Relaxed structures from a DFT study of these cases:
- MoO2Cl2 adsorbed on a full inhibitor layer of aniline (bound by aniline → C6H6N* + ½ H2; 2.6 per nm²), less one molecule per cell, on bare Mo(110)
- the reaction [C6H5N]H* + MoO2Cl2 → [C6H5N]MoO2Cl* + HCl at a full inhibitor layer of aniline (bound by aniline → C6H6N* + ½ H2; 2.6 per nm²) on bare Mo(110)
- the reaction MoO2Cl2 → MoO2Cl* + Cl* at a full inhibitor layer of aniline (bound by aniline → C6H6N* + ½ H2; 2.6 per nm²), less one molecule per cell, on bare Mo(110)
- the reaction MoO2Cl2 → MoO2Cl* + Cl* at a full inhibitor layer of aniline (bound by aniline → C6H6N* + ½ H2; 2.6 per nm²) on bare Mo(110)
- MoO2Cl2 adsorbed on a full inhibitor layer of aniline (bound by aniline → C6H6N* + ½ H2; 2.6 per nm²) on bare Mo(110)
- the reaction MoO2Cl2 → MoOCl2* + O* at a full inhibitor layer of aniline (bound by aniline → C6H6N* + ½ H2; 2.6 per nm²) on bare Mo(110)

They can include metastable forms and reference structures, such as a clean host or a free molecule. Learned potentials proposed many of the starting structures, and made any amorphous part.

A slab (C24H24Mo88N4), relaxed in r2SCAN+rVV10 with the first 44 atoms held:
140
Lattice="12.9631 0 0 -6.1003 11.8623 0 0 0 22.5" pbc="T T F"
Mo 6.482 0 6
Mo 9.15 0.539 6
Mo 11.819 1.078 6
Mo 1.525 1.618 6
Mo 4.194 2.157 6
Mo 6.863 2.696 6
Mo 9.532 3.235 6
Mo -0.762 3.774 6
Mo 1.906 4.314 6
Mo 4.575 4.853 6
Mo 7.244 5.392 6
Mo -3.05 5.931 6
Mo -0.381 6.47 6
Mo 2.288 7.01 6
Mo 4.957 7.549 6
Mo 7.625 8.088 6
Mo -2.669 8.627 6
Mo 0 9.166 6
Mo 2.669 9.706 6
Mo 5.338 10.245 6
Mo -4.957 10.784 6
Mo -2.288 11.323 6
Mo 0 0 8.223
Mo 2.669 0.539 8.223
Mo 5.338 1.078 8.223
Mo 8.007 1.618 8.223
Mo 10.676 2.157 8.223
Mo 0.381 2.696 8.223
Mo 3.05 3.235 8.223
Mo 5.719 3.774 8.223
Mo 8.388 4.314 8.223
Mo -1.906 4.853 8.223
Mo 0.763 5.392 8.223
Mo 3.431 5.931 8.223
Mo 6.1 6.47 8.223
Mo 8.769 7.01 8.223
Mo -1.525 7.549 8.223
Mo 1.144 8.088 8.223
Mo 3.813 8.627 8.223
Mo 6.482 9.166 8.223
Mo -3.813 9.706 8.223
Mo -1.144 10.245 8.223
Mo 1.525 10.784 8.223
Mo 4.194 11.323 8.223
Mo 1.506 1.6 10.424
Mo 6.857 2.68 10.439
Mo 9.538 3.223 10.43
Mo -0.77 3.819 10.438
Mo -3.061 5.968 10.445
Mo 2.3 7 10.421
Mo 4.961 7.516 10.375
Mo -2.664 8.613 10.441
Mo -0.001 9.165 10.44
Mo 2.641 9.733 10.446
Mo -4.931 10.788 10.44
Mo 6.46 0.034 10.471
Mo 9.142 0.521 10.464
Mo 11.814 1.066 10.458
Mo 4.175 2.137 10.514
Mo 1.922 4.323 10.47
Mo 4.577 4.835 10.453
Mo 7.236 5.389 10.463
Mo -0.354 6.49 10.499
Mo 7.617 8.079 10.477
Mo 5.36 10.255 10.477
Mo -2.296 11.324 10.466
Mo 10.661 2.082 12.539
Mo 0.337 2.766 12.477
Mo 3.936 8.574 12.502
Mo 8.46 4.288 12.56
Mo -1.855 4.846 12.583
Mo 3.459 5.924 12.649
Mo 6.153 6.46 12.629
Mo 6.451 9.205 12.599
Mo -3.894 9.643 12.636
Mo -1.125 10.262 12.571
Mo 1.594 10.735 12.591
Mo 8.008 1.659 12.708
Mo 3 3.198 12.668
Mo 5.644 3.722 12.661
Mo 0.716 5.508 12.699
Mo 8.779 6.942 12.748
Mo -1.519 7.601 12.705
Mo 1.244 8.076 12.711
Mo 4.158 11.336 12.714
Mo 2.57 0.604 12.811
Mo 5.35 1.016 12.751
Mo 6.862 11.848 12.768
N -0.594 4.688 14.345
N 7.455 5.749 14.302
N -2.139 11.626 14.311
N 2.839 10.557 14.362
C -0.837 2.202 14.472
C 7.185 4.334 14.484
C 2.927 9.136 14.55
C -2.422 10.214 14.508
C 1.381 3.275 14.619
C -0.044 3.39 14.594
C 1.181 0.77 14.719
C 2.056 1.987 14.68
H 11.044 2.349 14.681
C 8.287 3.39 14.705
C 4.355 7.106 14.659
C 4.254 8.563 14.659
C -1.31 9.301 14.704
C -0.281 0.878 14.787
C 6.663 1.52 14.837
C 5.575 2.488 14.813
C 5.845 3.905 14.814
C 1.892 6.882 14.798
C -2.857 7.368 14.814
C -3.969 8.302 14.793
C 1.752 8.328 14.844
C -3.748 9.721 14.8
C 8.016 1.993 14.935
H 1.926 4.159 14.929
C 3.213 6.263 14.851
C -1.518 7.894 14.919
H 5.315 6.714 14.994
H -0.383 9.742 15.045
H 9.23 3.78 15.079
H 5.047 9.159 15.112
H 4.154 0.229 15.202
H -0.729 5.24 15.191
H 7.654 6.194 15.201
H -3.02 6.384 15.24
H 8.051 8.006 15.243
H 2.642 11.083 15.213
H 6.465 0.542 15.265
H 4.643 2.2 15.282
H 5.178 4.581 15.333
H 1.106 6.323 15.297
H -4.491 10.324 15.287
H 1.581 0.05 15.417
H 2.863 1.941 15.413
H 3.336 5.364 15.448
H 12.174 0.282 15.543
H 8.745 1.407 15.483
H -0.777 7.346 15.488
H 0.978 8.756 15.47

A slab (C24Cl2H24Mo89N4O2, net moment 1 μB), relaxed in r2SCAN+rVV10 with the first 44 atoms held:
145
Lattice="12.9631 0 0 -6.1003 11.8623 0 0 0 27.5" pbc="T T F"
Mo 6.482 0 6
Mo 9.15 0.539 6
Mo 11.819 1.078 6
Mo 1.525 1.618 6
Mo 4.194 2.157 6
Mo 6.863 2.696 6
Mo 9.532 3.235 6
Mo -0.762 3.774 6
Mo 1.906 4.314 6
Mo 4.575 4.853 6
Mo 7.244 5.392 6
Mo -3.05 5.931 6
Mo -0.381 6.47 6
Mo 2.288 7.01 6
Mo 4.957 7.549 6
Mo 7.625 8.088 6
Mo -2.669 8.627 6
Mo 0 9.166 6
Mo 2.669 9.706 6
Mo 5.338 10.245 6
Mo -4.957 10.784 6
Mo -2.288 11.323 6
Mo 0 0 8.223
Mo 2.669 0.539 8.223
Mo 5.338 1.078 8.223
Mo 8.007 1.618 8.223
Mo 10.676 2.157 8.223
Mo 0.381 2.696 8.223
Mo 3.05 3.235 8.223
Mo 5.719 3.774 8.223
Mo 8.388 4.314 8.223
Mo -1.906 4.853 8.223
Mo 0.763 5.392 8.223
Mo 3.431 5.931 8.223
Mo 6.1 6.47 8.223
Mo 8.769 7.01 8.223
Mo -1.525 7.549 8.223
Mo 1.144 8.088 8.223
Mo 3.813 8.627 8.223
Mo 6.482 9.166 8.223
Mo -3.813 9.706 8.223
Mo -1.144 10.245 8.223
Mo 1.525 10.784 8.223
Mo 4.194 11.323 8.223
Mo 9.141 0.532 10.432
Mo 1.52 1.609 10.427
Mo 6.861 2.675 10.434
Mo 9.539 3.22 10.43
Mo -0.769 3.809 10.43
Mo -3.063 5.958 10.441
Mo 2.299 7.01 10.424
Mo 4.94 7.531 10.404
Mo 7.619 8.061 10.433
Mo -2.667 8.611 10.441
Mo 6.476 0.018 10.497
Mo 11.816 1.072 10.46
Mo 4.192 2.141 10.508
Mo 1.924 4.33 10.466
Mo 4.573 4.847 10.464
Mo 7.223 5.391 10.458
Mo -0.377 6.483 10.478
Mo 0.001 9.167 10.461
Mo 2.649 9.718 10.456
Mo 5.348 10.239 10.464
Mo -4.938 10.791 10.456
Mo -2.288 11.327 10.48
Mo 0.363 2.777 12.491
Mo 8.455 4.277 12.528
Mo 10.705 2.089 12.551
Mo -1.876 4.84 12.579
Mo 6.129 6.482 12.637
Mo 3.815 8.558 12.624
Mo 6.45 9.136 12.581
Mo -3.898 9.641 12.593
Mo -1.17 10.278 12.618
Mo 4.237 11.323 12.617
Mo 5.395 1.044 12.747
Mo 8.048 1.616 12.698
Mo 3.023 3.209 12.672
Mo 5.659 3.721 12.661
Mo 0.685 5.486 12.668
Mo 3.431 5.968 12.693
Mo -1.576 7.591 12.715
Mo 1.14 8.054 12.668
Mo 1.664 10.751 12.655
Mo 0.1 0.079 12.821
Mo 2.614 0.642 12.827
Mo 8.716 6.952 12.752
O 5.772 10.575 13.792
N -0.617 4.709 14.332
N 7.39 5.816 14.316
N -2.113 11.581 14.313
C 7.185 4.388 14.477
C 2.383 8.989 14.525
C -2.482 10.192 14.512
C -0.771 2.247 14.559
C -0.011 3.445 14.604
C 1.425 3.354 14.6
H 4.586 9.377 14.575
C 2.139 2.085 14.695
C 8.308 3.47 14.699
C 1.796 6.608 14.746
C -1.413 9.234 14.727
C 1.29 0.869 14.81
H 11.111 2.347 14.772
C 5.631 2.496 14.819
C 5.859 3.919 14.813
C 4.175 7.228 14.762
C -3.044 7.38 14.821
C 1.393 7.996 14.837
C -4.113 8.354 14.774
C -3.84 9.764 14.76
N 2.137 10.377 14.843
C -0.147 0.978 14.855
C 6.742 1.56 14.85
C 8.08 2.067 14.934
H 1.963 4.234 14.913
C 3.182 6.21 14.904
C -1.689 7.841 14.931
C 3.805 8.649 14.873
H 9.249 3.886 15.052
H 5.179 6.991 15.107
H -0.498 9.631 15.145
H 4.305 0.145 15.186
H -0.751 5.282 15.163
H 1.08 5.937 15.198
H 7.473 6.274 15.227
H 7.885 8.1 15.201
H -4.574 10.399 15.221
H 1.2 10.498 15.23
H 6.572 0.601 15.326
H 4.715 2.182 15.301
H 5.183 4.582 15.335
H -3.248 6.409 15.255
H 2.957 2.087 15.414
H 1.708 0.149 15.499
H 12.261 0.263 15.451
H 8.818 1.49 15.48
H 3.406 5.337 15.507
H -0.999 7.253 15.523
H 0.599 8.261 15.518
Mo 3.315 10.001 16.572
O 4.51 11.147 16.794
Cl 1.353 10.623 17.715
Cl 3.667 8.192 17.976

A slab (C24Cl2H24Mo89N4O2), relaxed in r2SCAN+rVV10 with the first 44 atoms held:
145
Lattice="12.9631 0 0 -6.1003 11.8623 0 0 0 27.5" pbc="T T F"
Mo 6.482 0 6
Mo 9.15 0.539 6
Mo 11.819 1.078 6
Mo 1.525 1.618 6
Mo 4.194 2.157 6
Mo 6.863 2.696 6
Mo 9.532 3.235 6
Mo -0.762 3.774 6
Mo 1.906 4.314 6
Mo 4.575 4.853 6
Mo 7.244 5.392 6
Mo -3.05 5.931 6
Mo -0.381 6.47 6
Mo 2.288 7.01 6
Mo 4.957 7.549 6
Mo 7.625 8.088 6
Mo -2.669 8.627 6
Mo 0 9.166 6
Mo 2.669 9.706 6
Mo 5.338 10.245 6
Mo -4.957 10.784 6
Mo -2.288 11.323 6
Mo 0 0 8.223
Mo 2.669 0.539 8.223
Mo 5.338 1.078 8.223
Mo 8.007 1.618 8.223
Mo 10.676 2.157 8.223
Mo 0.381 2.696 8.223
Mo 3.05 3.235 8.223
Mo 5.719 3.774 8.223
Mo 8.388 4.314 8.223
Mo -1.906 4.853 8.223
Mo 0.763 5.392 8.223
Mo 3.431 5.931 8.223
Mo 6.1 6.47 8.223
Mo 8.769 7.01 8.223
Mo -1.525 7.549 8.223
Mo 1.144 8.088 8.223
Mo 3.813 8.627 8.223
Mo 6.482 9.166 8.223
Mo -3.813 9.706 8.223
Mo -1.144 10.245 8.223
Mo 1.525 10.784 8.223
Mo 4.194 11.323 8.223
Mo 11.826 1.065 10.425
Mo 1.525 1.592 10.372
Mo 6.871 2.68 10.432
Mo 9.535 3.232 10.43
Mo -0.79 3.798 10.446
Mo 4.588 4.859 10.431
Mo 2.291 7.01 10.445
Mo 4.933 7.543 10.413
Mo -2.667 8.612 10.44
Mo -0.001 9.166 10.43
Mo -4.945 10.778 10.438
Mo 6.475 0.042 10.467
Mo 9.178 0.535 10.509
Mo 4.189 2.155 10.473
Mo 1.919 4.318 10.468
Mo 7.23 5.41 10.456
Mo -3.061 5.971 10.461
Mo -0.376 6.458 10.484
Mo 7.612 8.087 10.48
Mo 2.632 9.735 10.468
Mo 5.341 10.24 10.493
Mo -2.297 11.332 10.459
Mo 0.519 2.655 12.511
Mo 8.45 4.3 12.534
Mo 2.722 0.535 12.619
Mo 3.049 3.243 12.583
Mo 5.654 3.75 12.627
Mo -1.853 4.817 12.594
Mo 6.126 6.474 12.619
Mo 1.149 8.007 12.637
Mo 3.904 8.65 12.619
Mo 6.444 9.187 12.605
Mo -3.888 9.668 12.635
Mo -1.081 10.236 12.562
Mo 1.586 10.75 12.634
Mo 8.01 1.679 12.724
Mo 10.779 2.141 12.689
Mo 0.718 5.406 12.727
Mo 3.424 5.912 12.675
Mo -1.533 7.613 12.727
Mo 4.187 11.383 12.73
Mo -6.072 11.851 12.659
Mo 5.364 1.022 12.752
Mo 8.76 6.953 12.784
N 7.399 5.848 14.32
N 2.904 10.421 14.324
N -2.106 11.714 14.283
N -0.669 4.6 14.368
C -0.577 3.176 14.541
C 7.125 4.427 14.473
C -2.402 10.302 14.468
C 11.396 0.909 14.708
C 0.885 1.169 14.733
C 0.755 2.618 14.683
C 8.216 3.488 14.696
C 1.917 6.747 14.691
C 4.38 6.93 14.745
C 1.777 8.199 14.707
C 4.353 8.388 14.75
C -1.319 9.349 14.704
C 6.61 1.606 14.803
C 11.222 2.351 14.809
C 5.522 2.568 14.797
C 5.789 3.976 14.789
C -2.965 7.498 14.837
C -4.037 8.485 14.819
C 3.026 9.012 14.762
C -3.744 9.893 14.797
C 12.716 0.317 14.859
C 7.962 2.09 14.926
C 3.209 6.128 14.881
C -1.601 7.959 14.938
H 1.842 0.801 15.095
H 9.145 3.912 15.061
H 1.088 6.182 15.116
H 5.309 6.502 15.1
H -0.4 9.756 15.109
H 4.184 0.276 15.199
H 10.605 0.329 15.165
H 1.521 3.232 15.153
H -0.861 5.112 15.229
H 7.469 6.305 15.233
H 6.43 0.641 15.257
H 4.583 2.273 15.256
H 5.097 4.638 15.281
H -3.169 6.537 15.298
H 7.976 8.222 15.273
H 0.962 8.555 15.337
H 5.169 8.896 15.265
H -4.407 10.585 15.291
H 10.434 2.742 15.438
H 3.25 5.192 15.426
H 6.691 11.257 15.425
H 8.659 1.522 15.532
H -0.902 7.389 15.541
Mo 2.588 10.468 16.318
O 0.904 10.926 16.525
O 3.719 11.599 16.901
H -0.303 11.488 17.108
Cl 4.597 0.169 17.524
Cl 2.89 8.698 17.786

A slab (C24ClH23Mo89N4O2), relaxed in r2SCAN+rVV10 with the first 44 atoms held:
143
Lattice="12.9631 0 0 -6.1003 11.8623 0 0 0 27.5" pbc="T T F"
Mo 6.482 0 6
Mo 9.15 0.539 6
Mo 11.819 1.078 6
Mo 1.525 1.618 6
Mo 4.194 2.157 6
Mo 6.863 2.696 6
Mo 9.532 3.235 6
Mo -0.762 3.774 6
Mo 1.906 4.314 6
Mo 4.575 4.853 6
Mo 7.244 5.392 6
Mo -3.05 5.931 6
Mo -0.381 6.47 6
Mo 2.288 7.01 6
Mo 4.957 7.549 6
Mo 7.625 8.088 6
Mo -2.669 8.627 6
Mo 0 9.166 6
Mo 2.669 9.706 6
Mo 5.338 10.245 6
Mo -4.957 10.784 6
Mo -2.288 11.323 6
Mo 0 0 8.223
Mo 2.669 0.539 8.223
Mo 5.338 1.078 8.223
Mo 8.007 1.618 8.223
Mo 10.676 2.157 8.223
Mo 0.381 2.696 8.223
Mo 3.05 3.235 8.223
Mo 5.719 3.774 8.223
Mo 8.388 4.314 8.223
Mo -1.906 4.853 8.223
Mo 0.763 5.392 8.223
Mo 3.431 5.931 8.223
Mo 6.1 6.47 8.223
Mo 8.769 7.01 8.223
Mo -1.525 7.549 8.223
Mo 1.144 8.088 8.223
Mo 3.813 8.627 8.223
Mo 6.482 9.166 8.223
Mo -3.813 9.706 8.223
Mo -1.144 10.245 8.223
Mo 1.525 10.784 8.223
Mo 4.194 11.323 8.223
Mo 11.824 1.064 10.43
Mo 1.523 1.594 10.376
Mo 6.87 2.679 10.437
Mo 9.535 3.232 10.432
Mo -0.792 3.799 10.447
Mo 4.588 4.858 10.431
Mo 2.291 7.004 10.439
Mo 4.94 7.538 10.4
Mo -2.667 8.613 10.439
Mo 0.001 9.168 10.433
Mo -4.943 10.781 10.436
Mo 6.478 0.042 10.468
Mo 9.178 0.535 10.512
Mo 4.19 2.155 10.473
Mo 1.918 4.314 10.467
Mo 7.231 5.41 10.457
Mo -3.06 5.974 10.461
Mo -0.371 6.462 10.493
Mo 7.615 8.088 10.48
Mo 2.634 9.733 10.468
Mo 5.346 10.242 10.483
Mo -2.297 11.337 10.459
Mo 0.512 2.659 12.52
Mo 8.455 4.297 12.53
Mo -1.074 10.229 12.548
Mo 2.719 0.542 12.617
Mo 3.044 3.248 12.579
Mo 5.649 3.758 12.629
Mo -1.858 4.822 12.595
Mo 6.133 6.474 12.617
Mo 3.919 8.627 12.581
Mo 6.451 9.19 12.594
Mo -3.883 9.683 12.636
Mo 1.583 10.759 12.633
Mo 7.996 1.682 12.733
Mo 10.772 2.14 12.694
Mo 0.713 5.416 12.731
Mo 3.428 5.911 12.666
Mo -1.538 7.617 12.733
Mo 1.166 8.017 12.652
Mo 4.168 11.381 12.74
Mo -6.081 11.853 12.653
Mo 5.349 1.023 12.775
Mo 8.76 6.958 12.79
N 7.386 5.867 14.329
N -2.127 11.76 14.32
N -0.682 4.605 14.373
N 2.833 10.454 14.373
C -0.597 3.181 14.547
C 7.109 4.446 14.475
C -2.414 10.34 14.474
C 11.366 0.917 14.725
C 0.857 1.168 14.723
C 0.732 2.619 14.689
C 8.196 3.501 14.693
C 1.863 6.765 14.721
C 4.329 6.968 14.74
C 1.71 8.21 14.742
C 4.274 8.425 14.736
C 2.947 9.023 14.671
C -1.329 9.387 14.701
C 6.588 1.619 14.827
C 11.201 2.359 14.818
C 5.503 2.587 14.802
C 5.773 3.997 14.791
C -2.964 7.522 14.838
C -4.042 8.505 14.815
C -3.754 9.914 14.798
C 12.685 0.318 14.857
C 7.94 2.105 14.936
C 3.167 6.153 14.877
C -1.603 7.993 14.938
H 1.814 0.795 15.077
H 9.129 3.924 15.051
H 5.266 6.557 15.096
H -0.414 9.804 15.106
H 4.122 0.335 15.233
H 10.572 0.344 15.19
H 4.551 2.305 15.244
H 1.499 3.229 15.163
H -0.881 5.119 15.232
H 1.047 6.195 15.16
H 7.43 6.326 15.242
H 5.075 8.968 15.238
H 6.409 0.66 15.301
H 5.08 4.665 15.273
H -3.165 6.563 15.304
H 7.969 8.238 15.264
H -4.435 10.602 15.276
H 10.408 2.757 15.437
H 3.223 5.22 15.426
H 0.901 8.589 15.36
H 6.662 11.259 15.425
H 8.639 1.541 15.542
H -0.905 7.43 15.548
Mo 2.521 10.499 16.352
O 0.874 10.93 16.556
O 3.559 11.722 16.937
Cl 2.912 8.732 17.805

A slab (C18Cl2H18Mo89N3O2), relaxed in r2SCAN+rVV10 with the first 44 atoms held:
132
Lattice="12.9631 0 0 -6.1003 11.8623 0 0 0 22.5" pbc="T T F"
Mo 6.482 0 6
Mo 9.15 0.539 6
Mo 11.819 1.078 6
Mo 1.525 1.618 6
Mo 4.194 2.157 6
Mo 6.863 2.696 6
Mo 9.532 3.235 6
Mo -0.762 3.774 6
Mo 1.906 4.314 6
Mo 4.575 4.853 6
Mo 7.244 5.392 6
Mo -3.05 5.931 6
Mo -0.381 6.47 6
Mo 2.288 7.01 6
Mo 4.957 7.549 6
Mo 7.625 8.088 6
Mo -2.669 8.627 6
Mo 0 9.166 6
Mo 2.669 9.706 6
Mo 5.338 10.245 6
Mo -4.957 10.784 6
Mo -2.288 11.323 6
Mo 0 0 8.223
Mo 2.669 0.539 8.223
Mo 5.338 1.078 8.223
Mo 8.007 1.618 8.223
Mo 10.676 2.157 8.223
Mo 0.381 2.696 8.223
Mo 3.05 3.235 8.223
Mo 5.719 3.774 8.223
Mo 8.388 4.314 8.223
Mo -1.906 4.853 8.223
Mo 0.763 5.392 8.223
Mo 3.431 5.931 8.223
Mo 6.1 6.47 8.223
Mo 8.769 7.01 8.223
Mo -1.525 7.549 8.223
Mo 1.144 8.088 8.223
Mo 3.813 8.627 8.223
Mo 6.482 9.166 8.223
Mo -3.813 9.706 8.223
Mo -1.144 10.245 8.223
Mo 1.525 10.784 8.223
Mo 4.194 11.323 8.223
Mo 1.544 1.575 10.41
Mo 6.867 2.677 10.422
Mo 9.558 3.23 10.443
Mo -0.784 3.792 10.442
Mo 4.575 4.853 10.428
Mo 9.892 5.941 10.449
Mo 2.287 7.005 10.447
Mo 4.954 7.536 10.399
Mo 0.002 9.173 10.438
Mo -4.969 10.775 10.424
Mo 6.467 0.009 10.458
Mo 9.178 0.527 10.479
Mo 11.808 1.062 10.451
Mo 4.205 2.167 10.468
Mo 1.919 4.311 10.463
Mo 7.225 5.398 10.455
Mo -0.361 6.446 10.48
Mo 7.607 8.09 10.49
Mo -2.675 8.626 10.48
Mo 2.639 9.721 10.47
Mo 5.336 10.238 10.484
Mo -2.259 11.342 10.455
Mo 0.47 2.698 12.467
Mo 2.659 0.578 12.55
Mo 8.026 1.624 12.648
Mo 2.983 3.311 12.597
Mo 8.386 4.218 12.567
Mo 3.387 5.937 12.641
Mo 6.103 6.414 12.598
Mo -1.524 7.62 12.615
Mo 3.942 8.581 12.572
Mo -3.802 9.798 12.563
Mo 1.564 10.782 12.614
Mo 5.335 1.122 12.686
Mo 10.752 2.146 12.714
Mo 5.658 3.755 12.656
Mo -1.94 4.902 12.749
Mo 0.724 5.49 12.749
Mo 1.163 8.096 12.709
Mo 6.572 9.109 12.66
Mo -1.148 10.301 12.717
Mo 4.178 11.324 12.741
Mo 6.833 11.828 12.661
Mo 8.676 6.855 12.831
O -2.642 6.507 14.031
O 8.378 8.573 14.065
N -0.523 4.57 14.364
N 7.256 6.004 14.379
N 2.758 10.614 14.381
C 1.039 1.118 14.573
C 0.942 2.589 14.598
C -0.399 3.157 14.556
C 7.093 4.582 14.572
Mo -2.543 8.618 14.567
C 2.729 9.193 14.581
C 4.011 8.538 14.745
C 11.551 0.903 14.849
C 6.808 1.724 14.825
C 11.393 2.345 14.845
C 5.634 2.572 14.806
C 8.26 3.767 14.797
C 5.775 4.012 14.815
C 4.015 7.084 14.774
C -0.097 0.298 14.876
H 2.018 0.707 14.871
C 8.114 2.319 14.879
C 2.806 6.332 14.895
C 1.537 7.045 14.9
C 1.513 8.479 14.888
H 1.739 3.164 15.076
H 4.93 6.63 15.132
H 4.72 2.171 15.233
H 9.127 4.253 15.235
H -0.801 5.097 15.196
H 7.28 6.555 15.239
H 4.807 9.087 15.243
Cl -1.508 10.787 15.181
H 2.521 11.152 15.214
H 10.755 0.319 15.306
H 6.695 0.734 15.256
H 5.013 4.617 15.288
H 0.667 9.005 15.314
H 8.875 1.761 15.411
H 10.598 2.799 15.428
H 2.848 5.376 15.406
H 0.692 6.574 15.386
H 6.91 11.203 15.363
Cl -1.493 7.831 16.559

A slab (C18Cl2H18Mo89N3O2), relaxed in r2SCAN+rVV10 with the first 44 atoms held:
132
Lattice="12.9631 0 0 -6.1003 11.8623 0 0 0 22.5" pbc="T T F"
Mo 6.482 0 6
Mo 9.15 0.539 6
Mo 11.819 1.078 6
Mo 1.525 1.618 6
Mo 4.194 2.157 6
Mo 6.863 2.696 6
Mo 9.532 3.235 6
Mo -0.762 3.774 6
Mo 1.906 4.314 6
Mo 4.575 4.853 6
Mo 7.244 5.392 6
Mo -3.05 5.931 6
Mo -0.381 6.47 6
Mo 2.288 7.01 6
Mo 4.957 7.549 6
Mo 7.625 8.088 6
Mo -2.669 8.627 6
Mo 0 9.166 6
Mo 2.669 9.706 6
Mo 5.338 10.245 6
Mo -4.957 10.784 6
Mo -2.288 11.323 6
Mo 0 0 8.223
Mo 2.669 0.539 8.223
Mo 5.338 1.078 8.223
Mo 8.007 1.618 8.223
Mo 10.676 2.157 8.223
Mo 0.381 2.696 8.223
Mo 3.05 3.235 8.223
Mo 5.719 3.774 8.223
Mo 8.388 4.314 8.223
Mo -1.906 4.853 8.223
Mo 0.763 5.392 8.223
Mo 3.431 5.931 8.223
Mo 6.1 6.47 8.223
Mo 8.769 7.01 8.223
Mo -1.525 7.549 8.223
Mo 1.144 8.088 8.223
Mo 3.813 8.627 8.223
Mo 6.482 9.166 8.223
Mo -3.813 9.706 8.223
Mo -1.144 10.245 8.223
Mo 1.525 10.784 8.223
Mo 4.194 11.323 8.223
Mo 1.537 1.594 10.402
Mo 6.874 2.681 10.434
Mo 9.562 3.221 10.422
Mo 4.586 4.862 10.42
Mo 2.287 7.002 10.449
Mo 4.954 7.541 10.385
Mo -0.003 9.173 10.429
Mo -4.945 10.78 10.431
Mo 6.443 0 10.475
Mo 9.177 0.522 10.481
Mo 11.825 1.058 10.454
Mo 4.197 2.165 10.479
Mo -0.773 3.799 10.474
Mo 1.917 4.307 10.466
Mo 7.23 5.396 10.458
Mo 9.886 5.919 10.459
Mo -0.357 6.438 10.463
Mo 7.61 8.089 10.457
Mo -2.673 8.612 10.465
Mo 2.643 9.729 10.467
Mo 5.333 10.246 10.479
Mo -2.284 11.33 10.512
Mo 0.49 2.685 12.529
Mo -1.515 7.579 12.53
Mo 2.679 0.542 12.617
Mo 7.955 1.659 12.61
Mo 3.022 3.286 12.56
Mo 5.661 3.828 12.642
Mo 8.441 4.185 12.621
Mo 3.386 5.975 12.61
Mo 6.144 6.49 12.584
Mo 3.922 8.576 12.607
Mo 6.474 9.166 12.586
Mo -3.907 9.676 12.602
Mo 1.543 10.778 12.605
Mo -6.09 11.86 12.605
Mo 10.751 2.153 12.682
Mo -1.869 4.864 12.741
Mo 8.734 6.897 12.738
Mo 1.125 8.142 12.673
Mo 5.407 1.173 12.752
Mo 0.805 5.494 12.813
Mo -1.241 10.219 12.764
Mo 4.137 11.391 12.774
O -2.581 6.662 14.079
N -0.494 4.625 14.408
N 7.251 6.263 14.376
N 2.714 10.69 14.402
C -0.487 3.211 14.617
C 7.081 4.851 14.573
C 2.642 9.273 14.592
Cl -1.855 11.83 14.638
C 0.737 1.058 14.726
C 0.766 2.522 14.722
C 8.138 2.619 14.723
C 3.816 7.099 14.685
Mo -2.434 8.564 14.744
C 11.212 1.079 14.842
C 6.824 1.971 14.762
C 11.229 2.521 14.847
C 5.656 2.827 14.85
C 8.273 4.073 14.796
C 5.789 4.251 14.83
C 2.547 6.386 14.828
C 3.881 8.559 14.762
C 12.467 0.343 14.851
C 1.335 7.183 14.914
C 1.394 8.612 14.866
H 1.622 0.56 15.11
H 4.686 6.615 15.111
Cl -4.715 9.385 15.054
H 8.908 2.046 15.221
H 1.616 3.044 15.156
H 4.982 4.847 15.229
H -0.816 5.161 15.216
H 7.163 6.837 15.213
H 2.43 11.228 15.22
H 10.38 0.594 15.343
H 6.78 1.036 15.312
H 4.76 2.428 15.309
H 4.689 9.041 15.303
H 0.555 9.177 15.254
H 10.456 3.081 15.354
H 9.076 4.547 15.351
H 2.567 5.462 15.4
H 0.472 6.768 15.417
H 6.388 11.246 15.354
O -1.351 8.764 16.052
